Relaxed structures: MgY3C

A uniaxial stress strained MgY3C along [110]. Positive strain is tensile. Indices refer to the conventional cell of the ordered crystal (Pm-3m). The atoms and the rest of the lattice relaxed, so that the only stress is the imposed one.

MgY3C (Pm-3m), relaxed in HSE06 (our DFT code):
{"group": "Pm-3m", "cell": {"a": 4.994}, "sites": [["C", "1b", 0.5, 0.5, 0.5], ["Mg", "1a", 0, 0, 0], ["Y", "3c", 0, 0.5, 0.5]]}

MgY3C (Pm-3m), relaxed in HISS+SOC (our DFT code):
{"group": "Pm-3m", "cell": {"a": 4.995}, "sites": [["C", "1b", 0.5, 0.5, 0.5], ["Mg", "1a", 0, 0, 0], ["Y", "3c", 0, 0.5, 0.5]]}

MgY3C (Pm-3m), +1% uniaxial strain along [110], relaxed in r2SCAN (our DFT code):
{"group": "Cmmm", "cell": {"a": 7.058, "b": 7.132, "c": 4.971}, "sites": [["C", "2c", 0, 0.5, 0.5], ["Mg", "2a", 0, 0, 0], ["Y", "2b", 0, 0.5, 0], ["Y", "4f", 0.25, 0.25, 0.5]]}

MgY3C (Pm-3m), +1% uniaxial strain along [110], relaxed in PBEsol (our DFT code):
{"group": "Cmmm", "cell": {"a": 6.965, "b": 7.042, "c": 4.908}, "sites": [["C", "2c", 0, 0.5, 0.5], ["Mg", "2a", 0, 0, 0], ["Y", "2b", 0, 0.5, 0], ["Y", "4f", 0.25, 0.25, 0.5]]}

MgY3C (Pm-3m), +1% uniaxial strain along [110], relaxed in AM05 (VASP):
{"group": "Cmmm", "cell": {"a": 6.976, "b": 7.05, "c": 4.912}, "sites": [["C", "2c", 0, 0.5, 0.5], ["Mg", "2a", 0, 0, 0], ["Y", "2b", 0, 0.5, 0], ["Y", "4f", 0.25, 0.25, 0.5]]}

MgY3C (Pm-3m), +1% uniaxial strain along [110], relaxed in r2SCAN-L (VASP):
{"group": "Cmmm", "cell": {"a": 7.022, "b": 7.097, "c": 4.946}, "sites": [["C", "2c", 0, 0.5, 0.5], ["Mg", "2a", 0, 0, 0], ["Y", "2b", 0, 0.5, 0], ["Y", "4f", 0.25, 0.25, 0.5]]}

MgY3C (Pm-3m), +1% uniaxial strain along [110], relaxed in HSE06 (our DFT code):
{"group": "Cmmm", "cell": {"a": 7.06, "b": 7.133, "c": 4.972}, "sites": [["C", "2c", 0, 0.5, 0.5], ["Mg", "2a", 0, 0, 0], ["Y", "2b", 0, 0.5, 0], ["Y", "4f", 0.25, 0.25, 0.5]]}

MgY3C (Pm-3m), +2% uniaxial strain along [110], relaxed in r2SCAN (our DFT code):
{"group": "Cmmm", "cell": {"a": 7.054, "b": 7.203, "c": 4.949}, "sites": [["C", "2c", 0, 0.5, 0.5], ["Mg", "2a", 0, 0, 0], ["Y", "2b", 0, 0.5, 0], ["Y", "4f", 0.25, 0.25, 0.5]]}

MgY3C (Pm-3m), +2% uniaxial strain along [110], relaxed in PBEsol (our DFT code):
{"group": "Cmmm", "cell": {"a": 6.961, "b": 7.112, "c": 4.885}, "sites": [["C", "2c", 0, 0.5, 0.5], ["Mg", "2a", 0, 0, 0], ["Y", "2b", 0, 0.5, 0], ["Y", "4f", 0.25, 0.25, 0.5]]}

MgY3C (Pm-3m), +2% uniaxial strain along [110], relaxed in AM05 (VASP):
{"group": "Cmmm", "cell": {"a": 6.971, "b": 7.12, "c": 4.889}, "sites": [["C", "2c", 0, 0.5, 0.5], ["Mg", "2a", 0, 0, 0], ["Y", "2b", 0, 0.5, 0], ["Y", "4f", 0.25, 0.25, 0.5]]}

MgY3C (Pm-3m), +2% uniaxial strain along [110], relaxed in r2SCAN-L (VASP):
{"group": "Cmmm", "cell": {"a": 7.018, "b": 7.167, "c": 4.925}, "sites": [["C", "2c", 0, 0.5, 0.5], ["Mg", "2a", 0, 0, 0], ["Y", "2b", 0, 0.5, 0], ["Y", "4f", 0.25, 0.25, 0.5]]}

MgY3C (Pm-3m), +2% uniaxial strain along [110], relaxed in HSE06 (our DFT code):
{"group": "Cmmm", "cell": {"a": 7.059, "b": 7.204, "c": 4.95}, "sites": [["C", "2c", 0, 0.5, 0.5], ["Mg", "2a", 0, 0, 0], ["Y", "2b", 0, 0.5, 0], ["Y", "4f", 0.25, 0.25, 0.5]]}

MgY3C (Pm-3m), +3% uniaxial strain along [110], relaxed in r2SCAN (our DFT code):
{"group": "Cmmm", "cell": {"a": 7.05, "b": 7.274, "c": 4.929}, "sites": [["C", "2c", 0, 0.5, 0.5], ["Mg", "2a", 0, 0, 0], ["Y", "2b", 0, 0.5, 0], ["Y", "4f", 0.25, 0.25, 0.5]]}

MgY3C (Pm-3m), +3% uniaxial strain along [110], relaxed in PBEsol (our DFT code):
{"group": "Cmmm", "cell": {"a": 6.954, "b": 7.182, "c": 4.865}, "sites": [["C", "2c", 0, 0.5, 0.5], ["Mg", "2a", 0, 0, 0], ["Y", "2b", 0, 0.5, 0], ["Y", "4f", 0.25, 0.25, 0.5]]}

MgY3C (Pm-3m), +3% uniaxial strain along [110], relaxed in AM05 (VASP):
{"group": "Cmmm", "cell": {"a": 6.965, "b": 7.189, "c": 4.869}, "sites": [["C", "2c", 0, 0.5, 0.5], ["Mg", "2a", 0, 0, 0], ["Y", "2b", 0, 0.5, 0], ["Y", "4f", 0.25, 0.25, 0.5]]}

MgY3C (Pm-3m), +3% uniaxial strain along [110], relaxed in r2SCAN-L (VASP):
{"group": "Cmmm", "cell": {"a": 7.013, "b": 7.237, "c": 4.905}, "sites": [["C", "2c", 0, 0.5, 0.5], ["Mg", "2a", 0, 0, 0], ["Y", "2b", 0, 0.5, 0], ["Y", "4f", 0.25, 0.25, 0.5]]}

MgY3C (Pm-3m), +3% uniaxial strain along [110], relaxed in HSE06 (our DFT code):
{"group": "Cmmm", "cell": {"a": 7.058, "b": 7.274, "c": 4.927}, "sites": [["C", "2c", 0, 0.5, 0.5], ["Mg", "2a", 0, 0, 0], ["Y", "2b", 0, 0.5, 0], ["Y", "4f", 0.25, 0.25, 0.5]]}

MgY3C (Pm-3m), +3% uniaxial strain along [110], relaxed in HISS+SOC (our DFT code):
{"group": "Cmmm", "cell": {"a": 7.056, "b": 7.275, "c": 4.938}, "sites": [["C", "2c", 0, 0.5, 0.5], ["Mg", "2a", 0, 0, 0], ["Y", "2b", 0, 0.5, 0], ["Y", "4f", 0.25, 0.25, 0.5]]}

MgY3C (Pm-3m), +3% uniaxial strain along [110], other dimensions held, relaxed in r2SCAN (our DFT code):
{"group": "Cmmm", "cell": {"a": 7.062, "b": 7.274, "c": 4.993}, "sites": [["C", "2c", 0, 0.5, 0.5], ["Mg", "2a", 0, 0, 0], ["Y", "2b", 0, 0.5, 0], ["Y", "4f", 0.25, 0.25, 0.5]]}

MgY3C (Pm-3m), +3% uniaxial strain along [110], other dimensions held, relaxed in PBEsol (our DFT code):
{"group": "Cmmm", "cell": {"a": 6.973, "b": 7.182, "c": 4.93}, "sites": [["C", "2c", 0, 0.5, 0.5], ["Mg", "2a", 0, 0, 0], ["Y", "2b", 0, 0.5, 0], ["Y", "4f", 0.25, 0.25, 0.5]]}

MgY3C (Pm-3m), +3% uniaxial strain along [110], other dimensions held, relaxed in AM05 (VASP):
{"group": "Cmmm", "cell": {"a": 6.98, "b": 7.189, "c": 4.936}, "sites": [["C", "2c", 0, 0.5, 0.5], ["Mg", "2a", 0, 0, 0], ["Y", "2b", 0, 0.5, 0], ["Y", "4f", 0.25, 0.25, 0.5]]}

MgY3C (Pm-3m), +3% uniaxial strain along [110], other dimensions held, relaxed in r2SCAN-L (VASP):
{"group": "Cmmm", "cell": {"a": 7.026, "b": 7.237, "c": 4.968}, "sites": [["C", "2c", 0, 0.5, 0.5], ["Mg", "2a", 0, 0, 0], ["Y", "2b", 0, 0.5, 0], ["Y", "4f", 0.25, 0.25, 0.5]]}

MgY3C (Pm-3m), +3% uniaxial strain along [110], other dimensions held, relaxed in HSE06 (our DFT code):
{"group": "Cmmm", "cell": {"a": 7.062, "b": 7.274, "c": 4.994}, "sites": [["C", "2c", 0, 0.5, 0.5], ["Mg", "2a", 0, 0, 0], ["Y", "2b", 0, 0.5, 0], ["Y", "4f", 0.25, 0.25, 0.5]]}
